Relaxed structures: P63/mmc Mg(0001) on P63/mcm Hf5Si3(10-10)

10 cells of Mg(0001) on 2 of Hf5Si3(10-10), with [1-100] along [0001]; the film is strained by +0.3% and −0.1% in the plane and +0.1% along its normal. The learned potential PET-MAD placed the film on the substrate, for up to three pairs of terminations. DFT then relaxed up to 6 Å on each side of the interface, with the rest of the substrate held and the rest of the film rigid, and the same atoms of each slab alone.

The interface (Hf40Mg50Si24), relaxed in r2SCAN+rVV10:
114
Lattice="5.4561 0 0 0 15.6916 0 0 0 38.4" pbc="T T F"
Si 4.098 0.87 6.973
Hf 4.088 5.982 7.05
Si 1.359 6.978 6.969
Si 4.098 8.716 6.973
Hf 4.088 13.828 7.05
Si 1.359 14.823 6.969
Hf 1.365 1.866 7.052
Hf 1.365 9.712 7.052
Hf 4.093 2.942 8.623
Hf 1.364 4.902 8.622
Hf 4.093 10.788 8.623
Hf 1.364 12.748 8.622
Hf 0 0.001 9.234
Hf 2.728 0.001 9.23
Hf 0 7.847 9.234
Hf 2.728 7.846 9.23
Si 1.368 2.39 9.62
Si 4.094 5.456 9.618
Si 1.368 10.236 9.62
Si 4.094 13.302 9.618
Si 4.092 1.54 11.092
Si 1.366 6.304 11.09
Si 4.092 9.386 11.092
Si 1.366 14.15 11.09
Hf 0 3.922 11.487
Hf 2.728 3.924 11.486
Hf 0 11.768 11.487
Hf 2.728 11.77 11.486
Hf 1.364 0.991 12.031
Hf 4.092 6.855 12.031
Hf 1.364 8.836 12.031
Hf 4.092 14.701 12.031
Hf 4.092 1.981 13.747
Si 1.364 3.064 13.747
Si 4.092 4.782 13.747
Hf 1.364 5.865 13.747
Hf 4.092 9.827 13.747
Si 1.364 10.91 13.747
Si 4.092 12.628 13.747
Hf 1.364 13.71 13.747
Hf 1.334 0.983 15.446
Hf 4.124 6.863 15.444
Hf 1.396 8.829 15.444
Hf 4.061 14.709 15.446
Hf 0 3.924 16.003
Hf 2.729 3.924 16.018
Hf 0.001 11.768 16.018
Hf 2.729 11.768 16.003
Si 4.06 1.515 16.402
Si 1.397 6.332 16.401
Si 4.125 9.359 16.401
Si 1.332 14.177 16.402
Si 1.311 2.386 17.855
Si 4.147 5.461 17.858
Si 1.419 10.231 17.859
Si 4.039 13.306 17.855
Hf 5.37 0.006 18.346
Hf 0.09 7.839 18.346
Hf 2.818 7.853 18.347
Hf 2.642 15.685 18.346
Hf 4.013 2.927 18.749
Hf 1.445 4.921 18.748
Hf 4.174 10.77 18.748
Hf 1.285 12.764 18.749
Mg 1.005 2.022 20.472
Mg 4.453 5.817 20.481
Mg 1.728 9.877 20.483
Mg 3.732 13.67 20.472
Mg 3.78 0.898 21.129
Mg 1.681 6.95 21.132
Mg 4.411 8.742 21.132
Mg 1.051 14.794 21.129
Mg 2.716 3.925 21.431
Mg 5.44 11.765 21.433
Mg 5.45 3.922 23.077
Mg 2.72 11.771 23.086
Mg 5.387 7.037 23.65
Mg 2.66 8.655 23.649
Mg 0.069 0.8 23.655
Mg 2.797 14.893 23.655
Mg 2.727 2.295 23.78
Mg 2.715 5.542 23.781
Mg 5.444 10.149 23.783
Mg 5.455 13.397 23.78
Mg 1.806 0.785 26.256
Mg 4.535 2.354 26.256
Mg 1.806 3.923 26.256
Mg 4.535 5.492 26.256
Mg 1.806 7.061 26.256
Mg 4.535 8.631 26.256
Mg 1.806 10.2 26.256
Mg 4.535 11.769 26.256
Mg 1.806 13.338 26.256
Mg 4.535 14.907 26.256
Mg 5.447 0.781 28.852
Mg 2.719 2.35 28.852
Mg 5.447 3.92 28.852
Mg 2.719 5.489 28.852
Mg 5.447 7.058 28.852
Mg 2.719 8.627 28.852
Mg 5.447 10.196 28.852
Mg 2.719 11.765 28.852
Mg 5.447 13.335 28.852
Mg 2.719 14.904 28.852
Mg 1.807 0.785 31.468
Mg 4.535 2.354 31.468
Mg 1.807 3.923 31.468
Mg 4.535 5.492 31.468
Mg 1.807 7.061 31.468
Mg 4.535 8.631 31.468
Mg 1.807 10.2 31.468
Mg 4.535 11.769 31.468
Mg 1.807 13.338 31.468
Mg 4.535 14.907 31.468

The strained slab of P63/mmc Mg(0001) alone (Mg50), relaxed in r2SCAN+rVV10:
50
Lattice="5.4561 0 0 0 15.6916 0 0 0 24" pbc="T T F"
Mg 1.814 0.787 6.791
Mg 4.544 2.355 6.793
Mg 1.814 3.925 6.791
Mg 4.544 5.492 6.792
Mg 1.816 7.063 6.793
Mg 4.543 8.631 6.796
Mg 1.816 10.202 6.795
Mg 4.544 11.771 6.794
Mg 1.816 13.341 6.792
Mg 4.543 14.909 6.793
Mg 0.003 0.783 9.408
Mg 2.731 2.353 9.406
Mg 0.004 3.923 9.409
Mg 2.733 5.49 9.407
Mg 0.001 7.06 9.408
Mg 2.727 8.628 9.408
Mg 5.454 10.2 9.407
Mg 2.728 11.77 9.407
Mg 0.003 13.338 9.407
Mg 2.731 14.906 9.407
Mg 1.816 0.786 11.997
Mg 4.544 2.355 11.997
Mg 1.816 3.924 11.997
Mg 4.544 5.493 11.997
Mg 1.816 7.062 11.997
Mg 4.544 8.632 11.997
Mg 1.816 10.201 11.997
Mg 4.544 11.77 11.997
Mg 1.816 13.339 11.997
Mg 4.544 14.908 11.997
Mg 0 0.782 14.593
Mg 2.728 2.352 14.593
Mg 0 3.921 14.593
Mg 2.728 5.49 14.593
Mg 0 7.059 14.593
Mg 2.728 8.628 14.593
Mg 0 10.197 14.593
Mg 2.728 11.767 14.593
Mg 0 13.336 14.593
Mg 2.728 14.905 14.593
Mg 1.816 0.786 17.209
Mg 4.544 2.355 17.209
Mg 1.816 3.924 17.209
Mg 4.544 5.493 17.209
Mg 1.816 7.062 17.209
Mg 4.544 8.632 17.209
Mg 1.816 10.201 17.209
Mg 4.544 11.77 17.209
Mg 1.816 13.339 17.209
Mg 4.544 14.908 17.209

The interface (Hf40Mg50Si24), relaxed in r2SCAN+rVV10:
114
Lattice="5.4561 0 0 0 15.6916 0 0 0 38.4" pbc="T T F"
Si 1.361 2.375 6.911
Si 4.09 5.475 6.91
Si 1.361 10.221 6.911
Si 4.09 13.321 6.91
Hf 2.727 0.007 7.28
Hf 5.454 0.001 7.281
Hf 5.454 7.847 7.281
Hf 2.727 7.853 7.28
Hf 1.362 4.935 7.744
Hf 1.362 12.781 7.744
Hf 4.091 2.916 7.752
Hf 4.091 10.761 7.752
Si 4.092 0.881 9.531
Si 1.364 6.966 9.529
Si 4.092 8.727 9.531
Si 1.364 14.811 9.529
Hf 1.364 1.959 9.577
Hf 4.09 5.891 9.576
Hf 1.364 9.805 9.577
Hf 4.09 13.737 9.576
Hf 4.093 2.935 11.262
Hf 1.364 4.912 11.263
Hf 4.093 10.781 11.262
Hf 1.364 12.758 11.263
Hf 0 0 11.81
Hf 2.728 0 11.81
Hf 0 7.846 11.81
Hf 2.728 7.846 11.81
Si 1.364 2.391 12.199
Si 4.092 5.455 12.199
Si 1.364 10.237 12.199
Si 4.092 13.301 12.199
Si 4.092 1.532 13.686
Si 1.364 6.314 13.686
Si 4.092 9.378 13.686
Si 1.364 14.16 13.686
Hf 2.717 3.921 14.079
Hf 5.445 3.924 14.078
Hf 0.017 11.766 14.083
Hf 2.745 11.771 14.081
Hf 1.363 0.985 14.633
Hf 4.091 6.861 14.633
Hf 1.369 8.836 14.635
Hf 4.097 14.701 14.634
Hf 4.067 1.957 16.329
Si 1.34 3.059 16.335
Si 4.069 4.784 16.334
Hf 1.34 5.886 16.329
Hf 4.135 9.802 16.334
Si 1.415 10.916 16.347
Si 4.14 12.62 16.346
Hf 1.406 13.734 16.334
Hf 1.306 1.044 18.108
Hf 4.037 6.8 18.103
Hf 1.385 8.863 18.061
Hf 4.113 14.673 18.058
Hf 5.399 3.83 18.56
Hf 2.672 4.012 18.558
Hf 2.84 11.73 18.604
Hf 0.111 11.804 18.6
Si 3.964 1.531 18.96
Si 1.24 6.313 18.96
Si 4.139 9.358 18.966
Si 1.407 14.176 18.966
Mg 5.366 7.837 20.936
Mg 2.639 15.673 20.936
Mg 2.308 9.592 21.02
Mg 5.024 13.905 21.016
Mg 0.051 1.6 21.101
Mg 2.788 6.203 21.098
Mg 2.734 3.003 21.288
Mg 0.015 4.808 21.3
Mg 4.946 10.883 21.338
Mg 2.207 12.623 21.346
Mg 3.469 7.886 23.602
Mg 0.739 15.601 23.601
Mg 3.486 1.485 23.719
Mg 0.76 6.319 23.724
Mg 0.674 9.399 23.713
Mg 3.402 14.095 23.716
Mg 0.733 3.099 23.762
Mg 3.46 4.697 23.761
Mg 3.309 10.98 23.793
Mg 0.579 12.512 23.798
Mg 5.217 1.548 26.287
Mg 2.489 3.117 26.287
Mg 5.217 4.686 26.287
Mg 2.489 6.255 26.287
Mg 5.217 7.825 26.287
Mg 2.489 9.394 26.287
Mg 5.217 10.963 26.287
Mg 2.489 12.532 26.287
Mg 5.217 14.101 26.287
Mg 2.489 15.67 26.287
Mg 3.402 1.545 28.882
Mg 0.674 3.114 28.882
Mg 3.402 4.683 28.882
Mg 0.674 6.252 28.882
Mg 3.402 7.821 28.882
Mg 0.674 9.39 28.882
Mg 3.402 10.959 28.882
Mg 0.674 12.529 28.882
Mg 3.402 14.098 28.882
Mg 0.674 15.667 28.882
Mg 5.218 1.548 31.498
Mg 2.49 3.117 31.498
Mg 5.218 4.686 31.498
Mg 2.49 6.256 31.498
Mg 5.218 7.825 31.498
Mg 2.49 9.394 31.498
Mg 5.218 10.963 31.498
Mg 2.49 12.532 31.498
Mg 5.218 14.101 31.498
Mg 2.49 15.67 31.498

The interface (Hf40Mg50Si24), relaxed in r2SCAN+rVV10:
114
Lattice="5.4561 0 0 0 15.6916 0 0 0 38.4" pbc="T T F"
Hf 4.095 2.814 7.018
Hf 1.36 5.035 7.017
Hf 4.095 10.66 7.018
Hf 1.36 12.881 7.017
Hf 0.001 0.001 7.463
Hf 2.728 -0.001 7.46
Hf 0.001 7.847 7.463
Hf 2.728 7.845 7.46
Si 1.369 2.407 7.661
Si 4.093 5.44 7.656
Si 1.369 10.253 7.661
Si 4.093 13.286 7.656
Si 4.09 1.504 9.358
Si 1.364 6.341 9.357
Si 4.09 9.35 9.358
Si 1.364 14.187 9.357
Hf 2.727 3.925 9.647
Hf 5.455 3.923 9.649
Hf 2.727 11.771 9.647
Hf 5.455 11.769 9.649
Hf 1.363 1.008 10.239
Hf 4.089 6.837 10.238
Hf 1.363 8.854 10.239
Hf 4.089 14.683 10.238
Hf 4.092 1.981 11.954
Si 1.364 3.064 11.954
Si 4.092 4.782 11.954
Hf 1.364 5.865 11.954
Hf 4.092 9.827 11.954
Si 1.364 10.91 11.954
Si 4.092 12.628 11.954
Hf 1.364 13.71 11.954
Hf 1.364 0.991 13.669
Hf 4.092 6.855 13.669
Hf 1.364 8.836 13.669
Hf 4.092 14.701 13.669
Hf 0.001 3.926 14.208
Hf 2.729 3.92 14.208
Hf 0.001 11.765 14.209
Hf 2.728 11.772 14.209
Si 4.093 1.529 14.621
Si 1.364 6.317 14.621
Si 4.092 9.374 14.622
Si 1.364 14.163 14.622
Si 1.362 2.388 16.057
Si 4.09 5.458 16.057
Si 1.37 10.234 16.058
Si 4.098 13.304 16.058
Hf 0.002 0.001 16.533
Hf 2.731 0 16.542
Hf 0.002 7.846 16.542
Hf 2.729 7.845 16.533
Hf 4.09 2.955 17.052
Hf 1.361 4.891 17.052
Hf 4.098 10.801 17.052
Hf 1.371 12.736 17.051
Hf 1.36 1.958 18.633
Hf 4.087 5.888 18.632
Hf 1.361 9.793 18.633
Hf 4.092 13.745 18.632
Si 4.148 0.926 18.841
Si 1.417 6.921 18.84
Si 4.041 8.771 18.835
Si 1.316 14.767 18.832
Mg 3.36 3.277 20.46
Mg 0.633 4.579 20.465
Mg 4.874 11.138 20.492
Mg 2.143 12.411 20.489
Mg 5.451 7.866 20.982
Mg 2.721 15.684 20.981
Mg 0.165 1.516 21.277
Mg 2.887 6.357 21.269
Mg 2.592 9.372 21.277
Mg 5.324 14.193 21.272
Mg 3.618 1.577 23.606
Mg 0.95 3.212 23.618
Mg 3.679 4.652 23.606
Mg 0.891 6.286 23.607
Mg 3.59 11.044 23.591
Mg 0.862 12.511 23.587
Mg 3.615 7.876 23.746
Mg 0.802 9.439 23.67
Mg 3.532 14.115 23.667
Mg 0.887 15.678 23.747
Mg 2.689 0.009 26.237
Mg 5.417 1.579 26.237
Mg 2.689 3.148 26.237
Mg 5.417 4.717 26.237
Mg 2.689 6.286 26.237
Mg 5.417 7.855 26.237
Mg 2.689 9.424 26.237
Mg 5.417 10.993 26.237
Mg 2.689 12.563 26.237
Mg 5.417 14.132 26.237
Mg 0.874 0.006 28.833
Mg 3.602 1.575 28.833
Mg 0.874 3.144 28.833
Mg 3.602 4.713 28.833
Mg 0.874 6.283 28.833
Mg 3.602 7.852 28.833
Mg 0.874 9.421 28.833
Mg 3.602 10.99 28.833
Mg 0.874 12.559 28.833
Mg 3.602 14.128 28.833
Mg 2.69 0.009 31.449
Mg 5.418 1.579 31.449
Mg 2.69 3.148 31.449
Mg 5.418 4.717 31.449
Mg 2.69 6.286 31.449
Mg 5.418 7.855 31.449
Mg 2.69 9.424 31.449
Mg 5.418 10.994 31.449
Mg 2.69 12.563 31.449
Mg 5.418 14.132 31.449
